Relaxed surfaces of Ca2SnO4 (Pbca)

Miller indices refer to the conventional cell with roughly a = 5.5 Å, b = 5.8 Å, c = 12.0 Å. A slab's termination, or an adsorbate's site, needn't be the most stable one. Unless it was free, the lattice is the bulk crystal's, which may come from another functional.

A (001) slab (8 Ca, 16 O and 4 Sn atoms), relaxed in r2SCAN:
28
Lattice="5.5994 0 0 0 5.76 0 0 0 24.8157" pbc="T T F"
O 0.522 2.621 7.529
O 2.277 5.501 7.529
Ca 0.147 0.38 7.719
Ca 2.653 3.26 7.719
O 3.866 1.763 9.035
O 4.533 4.643 9.035
Sn 2.815 0.007 9.46
Sn 5.584 2.887 9.46
O 1.081 1.132 9.894
O 1.718 4.012 9.894
Ca 2.841 2.524 11.279
Ca 5.558 5.404 11.279
O 3.325 0.214 11.425
O 5.074 3.094 11.425
O 0.525 0.214 13.391
O 2.274 3.094 13.391
Ca 0.042 2.524 13.537
Ca 2.758 5.404 13.537
O 3.881 1.132 14.921
O 4.518 4.012 14.921
Sn 0.015 0.007 15.356
Sn 2.785 2.887 15.356
O 1.066 1.763 15.781
O 1.734 4.643 15.781
Ca 2.946 0.38 17.097
Ca 5.453 3.26 17.097
O 3.322 2.621 17.287
O 5.077 5.501 17.287

A (010) slab (16 Ca, 32 O and 8 Sn atoms), relaxed in r2SCAN:
56
Lattice="5.5994 0 0 0 11.7479 0 0 0 25.9822" pbc="T T F"
O 3.772 6.044 7.707
O 0.972 11.578 7.707
O 0.544 7.799 8.471
O 3.344 9.823 8.471
Ca 0.165 1.739 8.555
Ca 2.964 4.135 8.555
Sn 5.465 5.977 8.723
Sn 2.665 11.644 8.723
O 2.49 1.951 8.811
O 5.29 3.923 8.811
Ca 2.735 7.702 8.855
Ca 5.534 9.92 8.855
O 4.448 0.377 9.812
O 1.648 5.497 9.812
O 4.516 6.27 10.503
O 1.717 11.352 10.503
Ca 2.774 1.759 11.213
Ca 5.574 4.115 11.213
O 2.278 7.86 11.363
O 5.077 9.762 11.363
Sn 2.772 5.912 11.541
Sn 5.572 11.71 11.541
O 0.48 1.953 11.647
O 3.28 3.921 11.647
Ca 0.058 7.684 11.931
Ca 2.857 9.938 11.931
O 3.903 0.406 12.709
O 1.103 5.468 12.709
O 3.903 6.28 13.273
O 1.103 11.342 13.273
Ca 0.058 1.81 14.051
Ca 2.857 4.064 14.051
O 0.48 7.827 14.335
O 3.28 9.795 14.335
Sn 2.772 0.038 14.442
Sn 5.572 5.836 14.442
O 2.278 1.986 14.619
O 5.077 3.888 14.619
Ca 2.774 7.633 14.769
Ca 5.574 9.989 14.769
O 4.516 0.396 15.479
O 1.717 5.478 15.479
O 4.448 6.251 16.17
O 1.648 11.371 16.17
Ca 2.735 1.828 17.127
Ca 5.534 4.046 17.127
O 2.49 7.825 17.172
O 5.29 9.797 17.172
Sn 5.465 0.103 17.26
Sn 2.665 5.77 17.26
Ca 0.165 7.613 17.428
Ca 2.964 10.009 17.428
O 0.544 1.925 17.511
O 3.344 3.949 17.511
O 3.772 0.17 18.275
O 0.972 5.704 18.275

A (100) slab (16 Ca, 32 O and 8 Sn atoms), relaxed in r2SCAN:
56
Lattice="5.76 0 0 0 11.7479 0 0 0 25.639" pbc="T T F"
O 4.753 0.255 7.688
O 3.887 6.129 7.688
O 5.575 3.919 8.208
O 3.065 9.793 8.208
Ca 3.127 4.117 8.392
Ca 5.513 9.991 8.392
Ca 0.259 1.809 8.662
Sn 5.578 5.844 8.695
Ca 2.621 7.683 8.662
Sn 3.062 11.718 8.695
O 2.61 1.933 8.944
O 0.27 7.807 8.944
O 1.701 5.477 9.669
O 1.179 11.351 9.669
O 4.624 5.497 10.463
O 4.016 11.371 10.463
O 5.535 1.972 10.898
O 3.105 7.846 10.898
Ca 3.216 1.824 11.329
Ca 5.424 7.698 11.329
Sn 0.037 0.021 11.425
Sn 2.843 5.895 11.425
Ca 0.34 4.066 11.474
Ca 2.54 9.94 11.474
O 2.639 3.925 11.925
O 0.241 9.799 11.925
O 1.761 0.46 12.496
O 1.119 6.334 12.496
O 4.641 0.46 13.143
O 3.999 6.334 13.143
O 5.519 3.925 13.714
O 3.121 9.799 13.714
Sn 2.917 0.021 14.214
Ca 3.22 4.066 14.165
Sn 5.723 5.895 14.214
Ca 5.42 9.94 14.165
Ca 0.336 1.824 14.31
Ca 2.544 7.698 14.31
O 2.655 1.972 14.741
O 0.225 7.846 14.741
O 1.744 5.497 15.176
O 1.136 11.371 15.176
O 4.581 5.477 15.97
O 4.059 11.351 15.97
O 5.49 1.933 16.695
O 3.15 7.807 16.695
Sn 2.698 5.844 16.944
Sn 0.182 11.718 16.944
Ca 3.139 1.809 16.978
Ca 5.501 7.683 16.978
Ca 0.247 4.117 17.247
Ca 2.633 9.991 17.247
O 2.695 3.919 17.431
O 0.185 9.793 17.431
O 1.873 0.255 17.951
O 1.007 6.129 17.951

A (110) slab (24 Ca, 48 O and 12 Sn atoms), relaxed in r2SCAN:
84
Lattice="8.0331 0 0 0 11.7479 0 0 0 26.1035" pbc="T T F"
O 0.48 1.956 7.595
O 2.308 11.279 7.845
Ca 4.025 7.614 7.937
O 4.753 9.739 7.907
O 2.683 5.535 7.966
O 5.853 6.281 7.969
Sn 0.346 0.106 8.135
Ca 7.53 7.81 8.091
Sn 4.276 11.695 8.142
Ca 4.511 4.115 8.208
Ca 0.586 3.983 8.258
O 4.059 1.929 8.368
O 6.319 0.249 8.514
O 0.084 9.856 8.509
O 6.572 3.896 9.389
O 0.306 6.282 9.521
O 2.837 7.847 9.822
Ca 6.142 10.063 9.845
Ca 2.067 9.963 9.854
Sn 6.326 5.813 9.965
Sn 2.316 5.863 9.952
O 0.709 0.461 10.125
Ca 2.644 1.78 10.197
Ca 6.464 1.806 10.228
O 1.813 3.883 10.208
O 3.952 11.313 10.158
O 6.202 7.853 10.346
O 4.332 5.416 10.404
O 4.582 1.963 11.585
Ca 4.223 7.679 11.718
O 6.38 11.34 11.75
Ca 0.093 7.677 11.831
O 0.844 9.806 11.841
O 6.774 5.471 11.96
O 1.95 6.278 11.976
Sn 0.346 0.028 12.105
Sn 4.369 0.012 12.132
Ca 0.625 4.068 12.193
O 7.86 1.98 12.338
Ca 4.548 4.072 12.329
O 2.357 0.415 12.539
O 4.179 9.767 12.594
O 2.584 3.893 13.509
O 4.406 6.289 13.565
O 6.936 7.854 13.766
Ca 2.215 9.946 13.775
Ca 6.138 9.942 13.911
Sn 2.394 5.886 13.972
Sn 6.417 5.902 13.999
O 4.813 0.404 14.128
O 8.022 11.345 14.144
Ca 6.67 1.803 14.273
O 5.919 3.932 14.263
Ca 2.54 1.805 14.385
O 0.383 5.466 14.354
O 2.182 7.837 14.519
O 2.431 11.29 15.7
O 0.561 1.979 15.758
O 2.811 5.439 15.945
Ca 0.299 7.68 15.876
Ca 4.119 7.654 15.906
O 4.951 9.757 15.896
O 6.054 6.334 15.979
Sn 0.437 11.687 16.138
Ca 4.696 4.089 16.249
Sn 4.447 11.737 16.151
O 3.927 1.973 16.282
Ca 0.621 4.189 16.258
O 6.457 0.408 16.582
O 0.191 9.77 16.715
O 6.68 3.982 17.594
O 0.444 6.123 17.59
O 2.704 7.803 17.735
Ca 6.177 9.857 17.845
Ca 2.252 9.989 17.896
Ca 7.266 1.936 18.012
Sn 2.487 5.821 17.961
Sn 6.417 5.98 17.969
O 0.91 0.407 18.134
O 4.08 11.409 18.137
Ca 2.738 1.74 18.167
O 2.01 3.865 18.197
O 4.455 5.405 18.259
O 6.283 7.83 18.509
